Relaxed structures: Pm-3m KZnF3(110) on Pm-3m BaSnO3(110)

1 cell of KZnF3(110) on 1 of BaSnO3(110), with [001] along [001]; the film is strained by +2.2% and +2.2% in the plane and −1.7% along its normal. The learned potential PET-MAD placed the film on the substrate, for up to three pairs of terminations. DFT then relaxed up to 6 Å on each side of the interface, with the rest of the substrate held and the rest of the film rigid, and the same atoms of each slab alone.

The interface (7 Ba, 21 F, 7 K, 21 O, 7 Sn and 7 Zn atoms), relaxed in r2SCAN+rVV10:
70
Lattice="4.1233 0 0 0 5.8312 0 0 0 53.76" pbc="T T F"
O 2.063 4.471 7.12
Ba 0.001 5.684 8.129
O 0.001 2.621 8.272
Sn 2.063 2.974 8.369
O 2.062 1.304 9.568
O 2.058 4.23 9.94
O 4.123 0.017 11.199
Ba 4.121 2.889 11.25
Sn 2.061 5.826 11.203
O 2.062 1.458 12.672
O 2.062 4.373 12.672
Ba 0 0 14.13
O 0 2.916 14.13
Sn 2.062 2.916 14.13
O 2.062 1.458 15.588
O 2.062 4.373 15.588
O 0 0 17.046
Sn 2.062 0 17.046
Ba 0 2.916 17.046
O 2.062 1.458 18.503
O 2.062 4.373 18.503
Ba 0 0 19.961
O 0 2.916 19.961
Sn 2.062 2.916 19.961
O 2.062 1.458 21.419
O 2.062 4.373 21.419
O 0 0.002 22.88
Sn 2.062 0 22.876
Ba 0 2.902 22.866
O 2.062 4.336 24.274
O 2.062 1.406 24.388
O 0 2.788 25.772
Sn 2.062 2.934 25.755
Ba 0 5.766 25.837
O 2.062 4.372 27.124
F 2.062 1.41 27.24
K 0.002 2.724 28.71
Zn 2.062 5.5 28.663
F 0.001 5.723 28.684
F 2.063 1.129 30.051
F 2.063 4.056 30.1
F 0.001 2.579 31.478
Zn 2.063 2.574 31.466
K 0.001 5.519 31.469
F 2.063 1.118 32.864
F 2.063 4.034 32.864
K 0.002 2.576 34.266
F 0.002 5.491 34.266
Zn 2.063 5.491 34.266
F 2.063 1.118 35.668
F 2.063 4.034 35.668
F 0.002 2.576 37.07
Zn 2.063 2.576 37.07
K 0.002 5.491 37.07
F 2.063 1.118 38.471
F 2.063 4.034 38.471
K 0.002 2.576 39.873
F 0.002 5.491 39.873
Zn 2.063 5.491 39.873
F 2.063 1.118 41.275
F 2.063 4.034 41.275
F 0.002 2.613 42.684
Zn 2.063 2.572 42.683
K 0.004 5.445 42.663
F 2.063 0.993 43.905
F 2.061 3.883 44.269
F 0.002 5.236 45.431
Zn 2.064 5.511 45.41
K 4.122 2.359 45.564
F 2.06 1.094 46.63

The strained slab of Pm-3m KZnF3(110) alone (21 F, 7 K and 7 Zn atoms), relaxed in r2SCAN+rVV10:
35
Lattice="4.1233 0 0 0 5.8312 0 0 0 33.6" pbc="T T F"
F 2.065 1.06 7.242
K 0.004 2.322 8.295
F 0.006 5.216 8.454
Zn 2.067 5.485 8.47
F 2.069 3.845 9.584
F 2.063 0.968 9.971
F 0.004 2.591 11.188
Zn 2.064 2.557 11.181
K 0 5.439 11.22
F 2.065 1.101 12.593
F 2.065 4.017 12.593
K 0.003 2.559 13.995
F 0.003 5.474 13.995
Zn 2.065 5.474 13.995
F 2.065 1.101 15.397
F 2.065 4.017 15.397
F 0.003 2.559 16.798
Zn 2.065 2.559 16.798
K 0.003 5.474 16.798
F 2.065 1.101 18.2
F 2.065 4.017 18.2
K 0.003 2.559 19.602
F 0.003 5.474 19.602
Zn 2.065 5.474 19.602
F 2.065 1.101 21.004
F 2.065 4.017 21.004
F 0.003 2.596 22.412
Zn 2.064 2.555 22.412
K 0.005 5.428 22.392
F 2.065 0.976 23.634
F 2.063 3.866 23.998
Zn 2.066 5.494 25.139
F 0.004 5.219 25.16
K 0 2.342 25.293
F 2.062 1.077 26.358
